Relaxed surfaces of Pr2IrAg (P21/m)

Miller indices refer to the conventional cell with roughly a = 7.7 Å, b = 4.6 Å, c = 5.9 Å, beta = 90.5°. A slab's termination, or an adsorbate's site, needn't be the most stable one. Unless it was free, the lattice is the bulk crystal's, which may come from another functional.

A (100) slab (2 Ag, 2 Ir and 4 Pr atoms), relaxed in RPBE:
8
Lattice="4.6615 0 0 0 6.0261 0 0 0 22.7808" pbc="T T F"
Ag 1.165 5.081 7.776
Pr 1.165 2.125 9.289
Pr 3.496 5.02 10.156
Ir 3.496 1.828 11.019
Ir 1.165 3.809 11.762
Pr 1.165 0.617 12.624
Pr 3.496 3.512 13.492
Ag 3.496 0.556 15.005

A (100) slab with H added as an adsorbate (4 Ag, 1 H, 4 Ir and 8 Pr atoms), relaxed in RPBE with the first 8 atoms held:
17
Lattice="4.6615 6.0261 0 -4.6615 6.0261 0 0 0 22.7808" pbc="T T F"
Ag -3.496 5.081 6.526
Ag 1.165 5.081 6.526
Pr 1.165 2.125 8.039
Pr 1.165 8.151 8.039
Pr -1.165 5.02 8.906
Pr 3.496 5.02 8.906
Ir -1.165 1.828 9.769
Ir -1.165 7.854 9.769
Ir 1.165 9.843 10.467
Ir 1.165 3.799 10.592
Pr 1.165 6.594 11.36
Pr -3.496 6.679 11.376
H 1.165 3.117 12.204
Pr -1.274 3.514 12.275
Pr -1.057 9.54 12.275
Ag -1.145 6.58 13.747
Ag 3.476 6.58 13.747

A (100) slab with H added as an adsorbate (4 Ag, 1 H, 4 Ir and 8 Pr atoms), relaxed in RPBE with the first 8 atoms held:
17
Lattice="4.6615 6.0261 0 -4.6615 6.0261 0 0 0 22.7808" pbc="T T F"
Ag -3.496 5.081 6.526
Ag 1.165 5.081 6.526
Pr 1.165 2.125 8.039
Pr 1.165 8.151 8.039
Pr -1.165 5.02 8.906
Pr 3.496 5.02 8.906
Ir -1.165 1.828 9.769
Ir -1.165 7.854 9.769
Ir 1.165 9.898 10.393
Ir 1.165 3.754 10.526
Pr 1.165 6.564 11.433
Pr -3.496 6.693 11.355
Pr -1.368 3.432 12.281
Pr -0.964 9.458 12.282
H 1.166 8.365 13.071
Ag -1.303 6.454 13.753
Ag 3.631 6.457 13.75
